Relaxed crystal structures

CrReF6 (P-1), relaxed in r2SCAN+U:
{"group": "P-1", "cell": {"a": 5.606, "b": 5.739, "c": 5.508, "alpha": 55.09, "beta": 54.62, "gamma": 53.11}, "sites": [["Cr", "1a", 0, 0, 0], ["Re", "1h", 0.5, 0.5, 0.5], ["F", "2i", 0.1212, 0.4135, 0.7319], ["F", "2i", 0.7408, 0.1298, 0.3813], ["F", "2i", 0.3861, 0.752, 0.1179]]}

Cs2Cr2OF5 (Fmm2), relaxed in r2SCAN+U:
{"group": "Fmm2", "cell": {"a": 10.276, "b": 8.07, "c": 7.895}, "sites": [["Cs", "8b", 0.25, 0.25, 0.24], ["Cr", "4a", 0, 0, 0.007], ["Cr", "4a", 0, 0, 0.4776], ["O", "4a", 0, 0, 0.239], ["F", "4a", 0, 0, 0.737], ["F", "8c", 0, 0.2488, 0.9909], ["F", "8d", 0.1866, 0, 0.989]]}

Cr3NF5 (P1), relaxed in r2SCAN+U:
{"group": "P1", "cell": {"a": 5.074, "b": 5.587, "c": 4.54, "alpha": 85.44, "beta": 93.27, "gamma": 121.94}, "sites": [["Cr", "1a", 0.025, 0, 0.015], ["Cr", "1a", 0.3323, 0.6997, 0.482], ["Cr", "1a", 0.631, 0.3146, 0.4812], ["N", "1a", 0.3279, 0.0065, 0.2834], ["F", "1a", 0.0095, 0.3919, 0.2646], ["F", "1a", 0.654, 0.7072, 0.2577], ["F", "1a", 0.6721, 0.9644, 0.744], ["F", "1a", -0.0089, 0.6264, 0.7236], ["F", "1a", 0.3303, 0.3438, 0.7373]]}

CrTcF6 (R-3), relaxed in r2SCAN+U:
{"group": "R-3", "cell": {"a": 4.983, "c": 13.812}, "sites": [["Cr", "3a", 0, 0, 0], ["Tc", "3b", 0, 0, 0.5], ["F", "18f", 0.0254, 0.3275, 0.0808]]}
